Relaxed point defects in ZrCuP2 (P4/nmm)

Each is one defect in a periodic cell, named by the atoms that it adds and removes. Nearby atoms may have rearranged, and its site needn't be the most stable one. Unless it was free, the lattice is the bulk crystal's, which may come from another functional.

One interstitial He atom (Cu4HeP8Zr4), relaxed in r2SCAN with the lattice free:
17
Lattice="-3.6296 -3.6296 0 -7.2593 -3.6296 9.4156 14.5185 14.5184 -18.8311" pbc="T T T"
Cu 4.527 6.239 -9.473
Cu 6.326 8.038 -9.473
P 2.696 6.239 -7.952
Zr 4.511 8.054 -6.8
He 2.696 6.239 -5.717
P 1.041 2.609 -4.69
P 2.696 4.264 -4.69
Zr -0.934 2.609 -2.734
P 0.881 4.424 -1.649
Cu -2.764 -1.02 -0.057
Cu -0.934 0.811 -0.057
P -4.563 -1.02 1.55
Zr -2.748 0.795 2.616
P -6.538 -4.65 4.725
P -4.563 -2.675 4.725
Zr -8.193 -4.65 6.832
P -6.378 -2.835 7.767
